Relaxed structures from a DFT study of these cases:
- the reaction Zr(OCH3)3* + F* + CH3OH(g) → Zr(OCH3)4* + HF(g) at a top Zr atom (originally bonded to already come out onto the surface, 6.4 Å from its site, and has 6 F) on fluorinated monoclinic ZrO2(-111), with 18.0 F per nm²
- the reaction Zr(OCH3)4* → Zr vacancy + Zr(OCH3)4(g) at a top Zr atom (originally bonded to already come out onto the surface, 6.4 Å from its site, and has 6 F) on fluorinated monoclinic ZrO2(-111), with 18.0 F per nm²
- the reaction Zr* + 4 F* → Zr vacancy + ZrF4(g) at a top Zr atom (originally bonded to already come out onto the surface, 6.4 Å from its site, and has 6 F) on fluorinated monoclinic ZrO2(-111), with 18.0 F per nm²
- the reaction Zr* + 4 F* + 4 CH3OH(g) → Zr vacancy + Zr(OCH3)4(g) + 4 HF(g) at a top Zr atom (originally bonded to already come out onto the surface, 6.4 Å from its site, and has 6 F) on fluorinated monoclinic ZrO2(-111), with 18.0 F per nm²
- the reaction Zr(OCH3)3* + F* + Si(CH3)3(OCH3)(g) → Zr(OCH3)4* + SiF(CH3)3(g) at a top Zr atom (originally bonded to already come out onto the surface, 6.4 Å from its site, and has 6 F) on fluorinated monoclinic ZrO2(-111), with 18.0 F per nm²
- the reaction Zr* + 4 F* + 4 Si(CH3)3(OCH3)(g) → Zr vacancy + Zr(OCH3)4(g) + 4 SiF(CH3)3(g) at a top Zr atom (originally bonded to already come out onto the surface, 6.4 Å from its site, and has 6 F) on fluorinated monoclinic ZrO2(-111), with 18.0 F per nm²
- a top Zr atom (originally bonded to already come out onto the surface, 6.4 Å from its site, and has 6 F) carrying 3 OCH3 (the surface has 3 F fewer) on fluorinated monoclinic ZrO2(-111), with 18.0 F per nm²
- a top Zr atom (originally bonded to already come out onto the surface, 6.4 Å from its site, and has 6 F) carrying 4 OCH3 (the surface has 4 F fewer) on fluorinated monoclinic ZrO2(-111), with 18.0 F per nm²

They can include metastable forms and reference structures, such as a clean host or a free molecule. Learned potentials proposed many of the starting structures, and made any amorphous part.

A slab (C4F44H12O52Zr36), relaxed in r2SCAN+rVV10 with the first 48 atoms held:
148
Lattice="11.9703 0 0 -4.9808 11.1149 0 0 0 30" pbc="T T F"
F 9.416 1.998 6.005
F 3.769 5.708 6.004
F -1.879 9.416 6
F 6.556 1.361 6.582
F 0.907 5.067 6.582
F 7.224 8.771 6.582
F 2.499 2.951 6.812
F 8.819 6.657 6.812
F 3.168 10.36 6.813
F -0.054 2.424 6.918
F 6.268 6.127 6.92
F 0.618 9.832 6.919
F 1.662 0.015 7.116
F 7.983 3.722 7.116
F 2.332 7.427 7.116
F 10.669 0.321 7.457
F 5.018 4.027 7.457
F -0.633 7.733 7.457
Zr 9.733 2.516 7.792
Zr 4.082 6.221 7.793
Zr -1.568 9.925 7.79
O 4.276 0.652 7.855
O -1.375 4.358 7.854
O 4.945 8.062 7.856
Zr 6.382 0.217 8.083
Zr 0.73 3.923 8.081
Zr 7.05 7.628 8.082
Zr 3.832 2.529 8.253
Zr -1.818 6.235 8.253
Zr 4.502 9.94 8.254
F 8.421 0.907 8.529
F 2.77 4.612 8.528
F -2.88 8.319 8.529
Zr 0.496 0.382 8.725
Zr 6.815 4.087 8.724
Zr 1.165 7.793 8.724
F 1.828 2.098 8.913
F 8.149 5.802 8.914
F 2.499 9.507 8.915
O 5.924 2.207 8.965
O 0.273 5.912 8.964
O 6.593 9.617 8.966
O -0.662 2.122 9.224
O 5.658 5.827 9.225
O 0.008 9.533 9.225
O 8.57 3.279 9.473
O 2.92 6.984 9.473
O -2.73 10.69 9.473
O 3.854 2.97 10.198
O -1.796 6.661 10.193
O 4.516 10.372 10.197
O 6.66 0.251 10.529
O 1.01 3.945 10.521
O 7.326 7.641 10.522
O 0.222 0.29 10.839
O 6.548 3.997 10.845
O 0.89 7.695 10.84
Zr 5.552 2.032 11.139
Zr -0.076 5.716 11.118
Zr 6.21 9.438 11.137
O 4.244 0.463 11.286
O -1.395 4.164 11.321
O 4.917 7.868 11.306
Zr 0.384 9.781 11.339
Zr -0.285 2.361 11.357
Zr 6.038 6.064 11.362
Zr 8.616 3.554 11.545
Zr 2.958 7.247 11.541
Zr -2.689 10.965 11.525
O 9.715 1.744 11.563
O 4.074 5.442 11.582
O -1.578 9.138 11.589
Zr -2.88 7.562 11.722
Zr 8.442 0.169 11.751
Zr 2.784 3.865 11.764
O 1.777 1.902 12.024
O 2.437 9.319 12.028
O 8.105 5.598 12.063
O 7.325 1.979 12.39
O 1.672 5.659 12.384
O -3.984 9.372 12.36
O 4.477 2.915 12.69
O -1.18 6.594 12.659
O 5.174 10.357 12.677
O -0.271 2.591 13.437
O 6.098 6.375 13.427
O 0.433 10.127 13.406
O 3.32 7.512 13.644
O 2.628 0.035 13.651
O 8.952 3.775 13.718
O 2.376 3.689 13.914
O -3.232 7.4 13.876
F 0.838 7.54 13.92
O 3.084 11.097 13.893
F 6.44 3.809 14.12
Zr 2.163 9.242 14.138
F 0.173 0.023 14.178
Zr 1.448 1.815 14.162
Zr 7.841 5.491 14.212
F -0.118 4.966 14.388
F 5.55 1.393 14.511
F 6.215 8.787 14.458
Zr -1.156 7.03 14.59
Zr -3.565 9.382 14.585
Zr 7.695 2.018 14.667
Zr 4.408 3.387 14.683
Zr 1.957 5.715 14.742
Zr 5.116 10.789 14.699
O 4.031 5.316 14.918
O 9.713 1.583 14.984
O -1.522 8.937 14.96
Zr 4.903 7.141 15.092
Zr -0.728 10.826 15.128
Zr -1.392 3.427 15.311
F 3.233 1.827 15.428
F 3.905 9.261 15.432
O -2.406 5.697 15.6
F 6.642 5.941 15.794
F 1.01 9.616 15.765
O 0.346 2.162 15.856
F 0.236 6.66 16.038
F 2.715 7.188 15.954
F -2.819 10.779 15.962
O 8.303 3.48 16.063
F 7.39 0.925 16.228
F 7.943 8.534 16.236
F 1.852 4.566 16.286
F 5.351 3.206 16.363
F 5.998 10.593 16.402
F 4.549 0.176 16.942
C -2.64 6.242 16.944
F 5.147 7.546 16.929
H 8.308 6.583 17.024
O -1.019 3.966 17.112
H -1.968 7.089 17.118
H 0.89 0.704 17.228
C 0.675 1.764 17.208
H 1.542 2.333 17.542
C 7.939 3.444 17.46
H 7.364 2.549 17.679
H 7.33 4.319 17.681
H -2.422 5.463 17.656
H -0.179 1.961 17.848
H 8.848 3.451 18.062
H -0.244 5.554 18.164
C -0.382 4.476 18.261
H 0.601 4.031 18.396
H -0.998 4.266 19.142

A slab (C4F44H12O52Zr36), relaxed in r2SCAN+rVV10 with the first 48 atoms held:
148
Lattice="11.9703 0 0 -4.9808 11.1149 0 0 0 30" pbc="T T F"
F 9.416 1.998 6.005
F 3.769 5.708 6.004
F -1.879 9.416 6
F 6.556 1.361 6.582
F 0.907 5.067 6.582
F 7.224 8.771 6.582
F 2.499 2.951 6.812
F 8.819 6.657 6.812
F 3.168 10.36 6.813
F -0.054 2.424 6.918
F 6.268 6.127 6.92
F 0.618 9.832 6.919
F 1.662 0.015 7.116
F 7.983 3.722 7.116
F 2.332 7.427 7.116
F 10.669 0.321 7.457
F 5.018 4.027 7.457
F -0.633 7.733 7.457
Zr 9.733 2.516 7.792
Zr 4.082 6.221 7.793
Zr -1.568 9.925 7.79
O 4.276 0.652 7.855
O -1.375 4.358 7.854
O 4.945 8.062 7.856
Zr 6.382 0.217 8.083
Zr 0.73 3.923 8.081
Zr 7.05 7.628 8.082
Zr 3.832 2.529 8.253
Zr -1.818 6.235 8.253
Zr 4.502 9.94 8.254
F 8.421 0.907 8.529
F 2.77 4.612 8.528
F -2.88 8.319 8.529
Zr 0.496 0.382 8.725
Zr 6.815 4.087 8.724
Zr 1.165 7.793 8.724
F 1.828 2.098 8.913
F 8.149 5.802 8.914
F 2.499 9.507 8.915
O 5.924 2.207 8.965
O 0.273 5.912 8.964
O 6.593 9.617 8.966
O -0.662 2.122 9.224
O 5.658 5.827 9.225
O 0.008 9.533 9.225
O 8.57 3.279 9.473
O 2.92 6.984 9.473
O -2.73 10.69 9.473
O 3.856 2.978 10.193
O -1.8 6.663 10.195
O 4.516 10.369 10.199
O 6.659 0.25 10.527
O 1.008 3.946 10.515
O 7.331 7.638 10.529
O 0.224 0.287 10.841
O 6.549 4 10.846
O 0.891 7.699 10.837
Zr 5.548 2.031 11.136
Zr -0.074 5.716 11.112
Zr 6.212 9.438 11.142
O 4.242 0.459 11.279
O -1.395 4.165 11.32
O 4.923 7.868 11.309
Zr 0.385 9.779 11.342
Zr -0.288 2.361 11.353
Zr 6.044 6.064 11.375
Zr 8.615 3.558 11.545
Zr 2.961 7.254 11.541
Zr -2.687 10.957 11.524
O 9.71 1.745 11.557
O 4.081 5.445 11.593
O -1.579 9.133 11.596
Zr 8.441 0.169 11.749
Zr -2.884 7.551 11.735
Zr 2.784 3.872 11.753
O 1.78 1.908 12.014
O 2.438 9.322 12.033
O 8.11 5.595 12.082
O 7.318 1.979 12.385
O 1.675 5.668 12.371
O -3.985 9.361 12.374
O 4.458 2.902 12.677
O -1.175 6.592 12.653
O 5.181 10.368 12.681
O -0.283 2.572 13.427
O 6.113 6.381 13.444
O 0.442 10.139 13.409
O 2.625 0.031 13.645
O 3.336 7.525 13.638
O 8.95 3.754 13.716
O 2.377 3.708 13.911
O -3.22 7.383 13.914
F 0.843 7.554 13.899
O 3.093 11.105 13.894
Zr 1.453 1.821 14.135
F 6.404 3.83 14.078
F 0.177 0.04 14.186
Zr 2.175 9.248 14.15
Zr 7.845 5.469 14.251
F -0.086 4.959 14.389
F 5.55 1.414 14.51
F 6.217 8.809 14.466
Zr 7.682 2.036 14.643
Zr -1.14 7.044 14.574
Zr -3.57 9.384 14.597
Zr 4.391 3.406 14.668
Zr 1.961 5.737 14.742
Zr 5.122 10.818 14.703
O 4.03 5.34 14.932
O 9.699 1.611 15.024
O -1.525 8.948 14.963
Zr 4.914 7.159 15.093
Zr -0.729 10.836 15.118
Zr -1.394 3.429 15.325
F 3.237 1.819 15.39
F 3.926 9.284 15.436
O -2.307 5.619 15.577
O 0.413 2.282 15.838
F 6.688 6.013 15.824
F 1.012 9.635 15.766
F 2.683 7.252 15.925
O 8.134 3.575 16.001
F 0.24 6.678 16.027
F -2.84 10.786 15.962
F 7.385 0.961 16.222
F 1.847 4.63 16.312
F 7.92 8.541 16.251
F 5.252 3.218 16.379
F 6.019 10.649 16.403
H -2.619 7.298 16.8
F 4.53 0.185 16.936
C -2.438 6.227 16.908
F 5.1 7.53 16.943
H 1.65 1.274 17.171
C 0.82 1.971 17.19
O -1.265 3.728 17.213
C 7.733 3.552 17.389
H 8.666 5.804 17.404
H -1.527 6.044 17.458
H 7.243 2.612 17.625
H 7.032 4.366 17.565
H -0.018 1.501 17.7
H 1.126 2.889 17.679
H 8.617 3.663 18.009
C -0.938 3.986 18.554
H -0.014 4.57 18.609
H -1.738 4.552 19.04
H -0.802 3.053 19.102

A slab (C4F44H12O52Zr36), relaxed in r2SCAN+rVV10 with the first 48 atoms held:
148
Lattice="11.9703 0 0 -4.9808 11.1149 0 0 0 30" pbc="T T F"
F 9.416 1.998 6.005
F 3.769 5.708 6.004
F -1.879 9.416 6
F 6.556 1.361 6.582
F 0.907 5.067 6.582
F 7.224 8.771 6.582
F 2.499 2.951 6.812
F 8.819 6.657 6.812
F 3.168 10.36 6.813
F -0.054 2.424 6.918
F 6.268 6.127 6.92
F 0.618 9.832 6.919
F 1.662 0.015 7.116
F 7.983 3.722 7.116
F 2.332 7.427 7.116
F 10.669 0.321 7.457
F 5.018 4.027 7.457
F -0.633 7.733 7.457
Zr 9.733 2.516 7.792
Zr 4.082 6.221 7.793
Zr -1.568 9.925 7.79
O 4.276 0.652 7.855
O -1.375 4.358 7.854
O 4.945 8.062 7.856
Zr 6.382 0.217 8.083
Zr 0.73 3.923 8.081
Zr 7.05 7.628 8.082
Zr 3.832 2.529 8.253
Zr -1.818 6.235 8.253
Zr 4.502 9.94 8.254
F 8.421 0.907 8.529
F 2.77 4.612 8.528
F -2.88 8.319 8.529
Zr 0.496 0.382 8.725
Zr 6.815 4.087 8.724
Zr 1.165 7.793 8.724
F 1.828 2.098 8.913
F 8.149 5.802 8.914
F 2.499 9.507 8.915
O 5.924 2.207 8.965
O 0.273 5.912 8.964
O 6.593 9.617 8.966
O -0.662 2.122 9.224
O 5.658 5.827 9.225
O 0.008 9.533 9.225
O 8.57 3.279 9.473
O 2.92 6.984 9.473
O -2.73 10.69 9.473
O 3.862 2.992 10.185
O -1.804 6.661 10.2
O 4.521 10.378 10.2
O 6.663 0.251 10.529
O 1.004 3.947 10.517
O 7.337 7.637 10.531
O 0.225 0.285 10.842
O 6.551 4.003 10.844
O 0.891 7.706 10.834
Zr 5.545 2.03 11.137
Zr -0.08 5.726 11.118
Zr 6.218 9.433 11.141
O 4.239 0.45 11.244
Zr -0.284 2.361 11.34
O -1.392 4.166 11.333
O 4.923 7.869 11.282
Zr 0.386 9.782 11.341
Zr 6.05 6.067 11.383
Zr 8.612 3.564 11.545
Zr 2.963 7.267 11.533
Zr -2.684 10.945 11.52
O 9.72 1.749 11.577
O 4.093 5.443 11.622
O -1.574 9.128 11.602
Zr 2.79 3.874 11.742
Zr 8.438 0.17 11.753
Zr -2.887 7.548 11.757
O 1.785 1.905 12.011
O 2.436 9.331 12.035
O 8.109 5.594 12.101
O 7.325 1.986 12.378
O 1.682 5.688 12.357
O -3.985 9.352 12.386
O 4.416 2.834 12.663
O -1.18 6.601 12.665
O 5.176 10.346 12.688
O -0.241 2.582 13.425
O 6.127 6.46 13.439
O 0.46 10.195 13.41
O 2.647 0.012 13.625
O 3.342 7.548 13.619
O 8.955 3.766 13.735
O 8.073 0.004 13.906
O 2.407 3.738 13.906
F 6.34 3.916 13.879
F 0.819 7.603 13.881
O -3.209 7.386 13.954
F 0.184 0.081 14.145
Zr 1.512 1.805 14.122
Zr 2.181 9.266 14.164
F -0.03 5.023 14.339
Zr 7.813 5.482 14.284
F 6.266 8.859 14.539
F 5.612 1.498 14.585
Zr 7.703 2.104 14.631
Zr 4.407 3.474 14.643
Zr -1.153 7.059 14.597
Zr -3.559 9.409 14.638
Zr 1.986 5.804 14.701
Zr 5.13 10.858 14.683
O 9.715 1.656 14.939
O 4.047 5.412 14.917
O -1.511 8.986 14.994
Zr 4.917 7.227 15.09
Zr -0.708 10.869 15.102
Zr -1.277 3.424 15.185
F 3.296 1.81 15.297
F 3.964 9.317 15.432
O -2.262 5.554 15.601
O 0.551 2.441 15.834
F 6.708 6.21 15.823
F 1.04 9.717 15.776
O 7.696 3.748 15.9
F 2.615 7.389 15.859
F -2.92 10.916 15.927
F 0.23 6.709 16.026
F 7.504 1.075 16.266
F 1.883 4.75 16.298
F 8.062 8.539 16.308
F 6.059 10.73 16.381
F 4.966 3.289 16.465
F 4.488 0.19 16.936
C -2.374 6.129 16.948
H -2.001 7.161 16.954
F 4.994 7.507 16.968
O 10.313 3.247 17.059
C 1.064 2.272 17.18
H 2.141 2.417 17.18
H 8.552 6.168 17.237
C 7.402 3.84 17.302
H 0.832 1.263 17.513
H 6.67 4.626 17.47
H 6.991 2.895 17.646
H -1.777 5.526 17.624
H 0.608 3.02 17.821
H 8.319 4.062 17.84
H 9.052 1.88 17.94
H 10.757 1.439 17.98
C 10.062 2.273 18.059
H 10.158 2.736 19.044

A slab (C4F44H12O52Zr36), relaxed in r2SCAN+rVV10 with the first 48 atoms held:
148
Lattice="11.9703 0 0 -4.9808 11.1149 0 0 0 30" pbc="T T F"
F 9.416 1.998 6.005
F 3.769 5.708 6.004
F -1.879 9.416 6
F 6.556 1.361 6.582
F 0.907 5.067 6.582
F 7.224 8.771 6.582
F 2.499 2.951 6.812
F 8.819 6.657 6.812
F 3.168 10.36 6.813
F -0.054 2.424 6.918
F 6.268 6.127 6.92
F 0.618 9.832 6.919
F 1.662 0.015 7.116
F 7.983 3.722 7.116
F 2.332 7.427 7.116
F 10.669 0.321 7.457
F 5.018 4.027 7.457
F -0.633 7.733 7.457
Zr 9.733 2.516 7.792
Zr 4.082 6.221 7.793
Zr -1.568 9.925 7.79
O 4.276 0.652 7.855
O -1.375 4.358 7.854
O 4.945 8.062 7.856
Zr 6.382 0.217 8.083
Zr 0.73 3.923 8.081
Zr 7.05 7.628 8.082
Zr 3.832 2.529 8.253
Zr -1.818 6.235 8.253
Zr 4.502 9.94 8.254
F 8.421 0.907 8.529
F 2.77 4.612 8.528
F -2.88 8.319 8.529
Zr 0.496 0.382 8.725
Zr 6.815 4.087 8.724
Zr 1.165 7.793 8.724
F 1.828 2.098 8.913
F 8.149 5.802 8.914
F 2.499 9.507 8.915
O 5.924 2.207 8.965
O 0.273 5.912 8.964
O 6.593 9.617 8.966
O -0.662 2.122 9.224
O 5.658 5.827 9.225
O 0.008 9.533 9.225
O 8.57 3.279 9.473
O 2.92 6.984 9.473
O -2.73 10.69 9.473
O 3.835 2.964 10.217
O -1.8 6.638 10.204
O 4.528 10.4 10.19
O 6.648 0.264 10.517
O 1.005 3.926 10.537
O 7.335 7.65 10.504
O 0.22 0.293 10.83
O 6.551 4.006 10.843
O 0.887 7.697 10.835
Zr -0.072 5.719 11.149
Zr 6.21 9.434 11.143
Zr 5.534 2.041 11.152
O 4.912 7.866 11.239
O 4.235 0.468 11.309
Zr -0.273 2.353 11.283
Zr 6.033 6.074 11.294
Zr 0.378 9.794 11.334
O -1.382 4.154 11.404
Zr 2.946 7.231 11.511
O 9.721 1.758 11.592
Zr 8.604 3.569 11.579
O 4.081 5.435 11.561
O -1.574 9.151 11.573
Zr -2.698 10.965 11.554
Zr 8.441 0.175 11.736
Zr -2.867 7.577 11.742
Zr 2.789 3.85 11.84
O 2.42 9.343 11.994
O 1.74 1.884 12.1
O 8.081 5.645 12.066
O 7.296 1.977 12.387
O 1.703 5.661 12.357
O -3.989 9.363 12.366
O 4.498 2.916 12.743
O -1.141 6.654 12.677
O 5.159 10.305 12.688
F -0.314 2.442 13.387
O 6.045 6.426 13.378
O 0.465 10.162 13.426
O 3.406 7.64 13.553
O 8.652 3.791 13.695
O -2.31 11.059 13.691
O 8.101 0.037 13.876
O -3.22 7.386 13.885
O 2.314 3.631 13.992
F 0.925 7.514 14.084
Zr 2.203 9.308 14.104
Zr 7.786 5.553 14.197
Zr 1.405 1.638 14.303
F -0.036 5.019 14.316
O -4.779 11.099 14.43
F 6.357 3.895 14.475
Zr 7.78 2.093 14.63
Zr -3.534 9.393 14.646
F 5.659 1.456 14.721
O 4 5.318 14.737
Zr -1.145 6.903 14.653
F 6.252 8.766 14.682
Zr 5.213 10.885 14.703
Zr 4.333 3.351 14.777
Zr 1.866 5.568 14.91
Zr 4.826 7.14 14.86
O -1.426 8.842 14.993
O 9.723 1.652 15.079
Zr -0.679 10.745 15.19
F 3.264 1.684 15.39
F 3.996 9.229 15.423
F -2.534 5.679 15.568
F 6.519 6.23 15.815
F 1.12 9.616 15.788
F 0.657 2.253 15.949
F 2.918 7.098 15.996
F -2.698 10.701 16.074
F 0.243 6.523 16.155
F 7.67 0.785 16.293
F 8.111 8.448 16.31
O 8.132 3.244 16.415
F 2.074 4.522 16.479
F 4.905 3.354 16.613
O 5.437 10.972 16.812
F 4.675 0.154 16.982
Zr 9.473 1.743 17.308
H 6.886 4.662 17.299
H 6.398 9.272 17.507
C 7.484 3.8 17.578
C 5.606 9.959 17.811
H 6.832 3.062 18.046
H -0.284 4.728 18.02
H 4.663 9.424 17.954
O -1.198 2.891 18.075
H 0.78 3.348 18.318
H 8.26 4.123 18.28
C -0.203 3.766 18.532
H 1.882 11.078 18.492
H 5.892 10.422 18.756
O 8.574 1.067 18.869
C 7.498 0.282 19.323
H -0.312 3.921 19.609
H 2.898 10.516 19.848
H 6.894 0.862 20.026

A slab (C4F44H12O52Zr36), relaxed in r2SCAN+rVV10 with the first 48 atoms held:
148
Lattice="11.9703 0 0 -4.9808 11.1149 0 0 0 30" pbc="T T F"
F 9.416 1.998 6.005
F 3.769 5.708 6.004
F -1.879 9.416 6
F 6.556 1.361 6.582
F 0.907 5.067 6.582
F 7.224 8.771 6.582
F 2.499 2.951 6.812
F 8.819 6.657 6.812
F 3.168 10.36 6.813
F -0.054 2.424 6.918
F 6.268 6.127 6.92
F 0.618 9.832 6.919
F 1.662 0.015 7.116
F 7.983 3.722 7.116
F 2.332 7.427 7.116
F 10.669 0.321 7.457
F 5.018 4.027 7.457
F -0.633 7.733 7.457
Zr 9.733 2.516 7.792
Zr 4.082 6.221 7.793
Zr -1.568 9.925 7.79
O 4.276 0.652 7.855
O -1.375 4.358 7.854
O 4.945 8.062 7.856
Zr 6.382 0.217 8.083
Zr 0.73 3.923 8.081
Zr 7.05 7.628 8.082
Zr 3.832 2.529 8.253
Zr -1.818 6.235 8.253
Zr 4.502 9.94 8.254
F 8.421 0.907 8.529
F 2.77 4.612 8.528
F -2.88 8.319 8.529
Zr 0.496 0.382 8.725
Zr 6.815 4.087 8.724
Zr 1.165 7.793 8.724
F 1.828 2.098 8.913
F 8.149 5.802 8.914
F 2.499 9.507 8.915
O 5.924 2.207 8.965
O 0.273 5.912 8.964
O 6.593 9.617 8.966
O -0.662 2.122 9.224
O 5.658 5.827 9.225
O 0.008 9.533 9.225
O 8.57 3.279 9.473
O 2.92 6.984 9.473
O -2.73 10.69 9.473
O 3.86 2.973 10.209
O -1.811 6.66 10.211
O 4.529 10.38 10.197
O 6.682 0.25 10.545
O 1.014 3.947 10.548
O 7.334 7.638 10.572
O 0.222 0.304 10.83
O 6.552 4.005 10.826
O 0.889 7.703 10.83
O 4.242 0.457 11.224
Zr 5.561 2.02 11.151
Zr -0.133 5.746 11.166
Zr 6.218 9.444 11.177
Zr -0.256 2.363 11.291
O -1.408 4.151 11.31
O 4.903 7.865 11.273
Zr 0.381 9.789 11.326
Zr 6.041 6.073 11.354
Zr 8.613 3.552 11.489
Zr 2.969 7.259 11.498
Zr -2.694 10.978 11.546
O 9.756 1.759 11.568
O 4.074 5.432 11.63
O -1.557 9.144 11.601
Zr 8.475 0.169 11.765
Zr 2.806 3.809 11.8
Zr -2.842 7.577 11.814
O 2.432 9.293 12.037
O 1.766 1.903 12.077
O 8.092 5.58 12.098
O 7.364 2.018 12.382
O 1.667 5.695 12.362
O -3.971 9.4 12.365
O 4.526 2.823 12.721
O -1.166 6.56 12.739
O 5.136 10.289 12.71
F -0.091 2.88 13.343
O 6.054 6.471 13.413
O 0.472 10.275 13.388
O 2.696 0.03 13.623
F 8.913 3.786 13.699
O 3.252 7.446 13.683
O 8.04 0.012 13.842
O 2.488 3.77 13.946
O -3.232 7.466 13.929
F 0.742 7.653 14.104
Zr 2.156 9.291 14.126
O 0.161 0.198 14.244
Zr 7.719 5.56 14.192
Zr 1.446 1.742 14.301
F 9.889 1.761 14.364
O 6.576 3.856 14.352
Zr 2.099 5.77 14.441
Zr 7.731 2.021 14.649
F 6.256 8.84 14.577
Zr -3.59 9.535 14.638
Zr 4.646 3.43 14.73
Zr -1.256 7.051 14.83
Zr 5.201 10.897 14.784
F 0.164 5.342 14.884
O -1.498 9.057 14.945
O 4.095 5.365 15.041
Zr 4.919 7.209 15.145
Zr -0.68 10.911 15.054
O 5.859 1.452 15.183
F 3.383 1.797 15.211
F 3.923 9.197 15.356
F 9.39 5.559 15.481
F 6.712 6.261 15.831
F 1.085 9.78 15.786
F 0.849 2.553 15.936
F 8.68 0.628 16.042
F 2.335 6.997 16.005
F -2.847 11.02 15.951
F -3.798 8.588 16.299
F 6.004 10.56 16.502
O 7.65 2.823 16.617
F -0.612 7.12 16.634
H 9.712 3.147 16.768
O 4.741 3.319 16.819
F 4.844 7.425 17.029
O 4.504 0.271 17.122
H 2.734 3.7 17.242
C 8.834 3.064 17.413
Zr 6.04 1.673 17.556
C 3.73 3.96 17.62
H 3.871 5.041 17.596
H 8.699 4.003 17.949
H 2.572 9.394 18.046
H -0.266 9.506 17.999
H -1.912 10.207 18.039
H 8.99 2.241 18.112
C -0.847 10.42 18.132
O 7.151 0.286 18.219
H 3.989 10.449 18.215
C 2.96 10.286 18.544
H 3.811 3.609 18.647
H -0.646 10.839 19.12
F 5.618 2.433 19.267
H 2.947 10.126 19.625

A slab (C4F44H12O52Zr36), relaxed in r2SCAN+rVV10 with the first 48 atoms held:
148
Lattice="11.9703 0 0 -4.9808 11.1149 0 0 0 30" pbc="T T F"
F 9.416 1.998 6.005
F 3.769 5.708 6.004
F -1.879 9.416 6
F 6.556 1.361 6.582
F 0.907 5.067 6.582
F 7.224 8.771 6.582
F 2.499 2.951 6.812
F 8.819 6.657 6.812
F 3.168 10.36 6.813
F -0.054 2.424 6.918
F 6.268 6.127 6.92
F 0.618 9.832 6.919
F 1.662 0.015 7.116
F 7.983 3.722 7.116
F 2.332 7.427 7.116
F 10.669 0.321 7.457
F 5.018 4.027 7.457
F -0.633 7.733 7.457
Zr 9.733 2.516 7.792
Zr 4.082 6.221 7.793
Zr -1.568 9.925 7.79
O 4.276 0.652 7.855
O -1.375 4.358 7.854
O 4.945 8.062 7.856
Zr 6.382 0.217 8.083
Zr 0.73 3.923 8.081
Zr 7.05 7.628 8.082
Zr 3.832 2.529 8.253
Zr -1.818 6.235 8.253
Zr 4.502 9.94 8.254
F 8.421 0.907 8.529
F 2.77 4.612 8.528
F -2.88 8.319 8.529
Zr 0.496 0.382 8.725
Zr 6.815 4.087 8.724
Zr 1.165 7.793 8.724
F 1.828 2.098 8.913
F 8.149 5.802 8.914
F 2.499 9.507 8.915
O 5.924 2.207 8.965
O 0.273 5.912 8.964
O 6.593 9.617 8.966
O -0.662 2.122 9.224
O 5.658 5.827 9.225
O 0.008 9.533 9.225
O 8.57 3.279 9.473
O 2.92 6.984 9.473
O -2.73 10.69 9.473
O 3.86 2.972 10.209
O -1.812 6.66 10.211
O 4.529 10.38 10.197
O 6.682 0.25 10.544
O 1.014 3.947 10.548
O 7.333 7.637 10.571
O 0.222 0.304 10.83
O 6.553 4.005 10.826
O 0.889 7.703 10.83
O 4.242 0.458 11.224
Zr 5.561 2.02 11.151
Zr -0.133 5.746 11.166
Zr 6.218 9.444 11.177
Zr -0.256 2.363 11.292
O -1.408 4.151 11.31
O 4.903 7.865 11.274
Zr 0.381 9.789 11.326
Zr 6.042 6.073 11.353
Zr 8.613 3.552 11.489
Zr 2.969 7.259 11.498
Zr -2.694 10.978 11.546
O 9.756 1.759 11.569
O 4.074 5.432 11.63
O -1.557 9.144 11.601
Zr 8.475 0.169 11.764
Zr 2.806 3.809 11.801
Zr -2.842 7.577 11.814
O 2.432 9.293 12.037
O 1.766 1.903 12.078
O 8.092 5.58 12.098
O 7.363 2.018 12.382
O 1.667 5.695 12.362
O -3.972 9.399 12.364
O 4.526 2.823 12.721
O -1.167 6.56 12.738
O 5.136 10.289 12.71
F -0.092 2.879 13.344
O 6.055 6.47 13.412
O 0.472 10.275 13.388
O 2.695 0.028 13.623
F 8.913 3.786 13.699
O 3.251 7.446 13.685
O 8.041 0.013 13.841
O 2.488 3.77 13.946
O -3.232 7.466 13.929
F 0.741 7.653 14.104
Zr 2.156 9.291 14.125
O 0.16 0.198 14.244
Zr 7.719 5.56 14.191
Zr 1.445 1.741 14.303
F 9.888 1.762 14.371
O 6.576 3.856 14.354
Zr 2.099 5.77 14.442
Zr 7.73 2.02 14.65
F 6.256 8.84 14.577
Zr -3.59 9.535 14.639
Zr 4.645 3.431 14.73
Zr -1.256 7.051 14.83
Zr 5.199 10.897 14.785
F 0.163 5.341 14.881
O -1.499 9.057 14.947
O 4.095 5.365 15.041
Zr 4.921 7.209 15.144
Zr -0.68 10.911 15.052
O 5.859 1.451 15.183
F 3.383 1.796 15.209
F 3.923 9.196 15.355
F 9.39 5.558 15.48
F 6.713 6.262 15.831
F 1.087 9.78 15.786
F 0.851 2.555 15.937
F -2.85 11.023 15.95
F 8.675 0.623 16.041
F 2.327 6.99 16.009
F -3.799 8.59 16.3
F 6.002 10.559 16.502
O 7.65 2.82 16.62
F -0.613 7.118 16.634
H 9.698 3.219 16.773
O 4.741 3.318 16.818
F 4.841 7.422 17.027
O 4.504 0.268 17.121
H 2.74 3.744 17.231
C 8.834 3.053 17.42
Zr 6.037 1.672 17.557
C 3.739 3.973 17.62
H 3.907 5.05 17.613
H 8.669 3.947 18.021
H -0.29 9.485 17.965
H 9.031 2.191 18.058
H 2.566 9.393 18.051
H -1.916 10.226 18.059
C -0.844 10.412 18.126
O 7.149 0.286 18.222
H 3.985 10.445 18.22
C 2.956 10.285 18.549
H 3.801 3.604 18.642
H -0.605 10.81 19.114
F 5.612 2.431 19.267
H 2.942 10.126 19.63
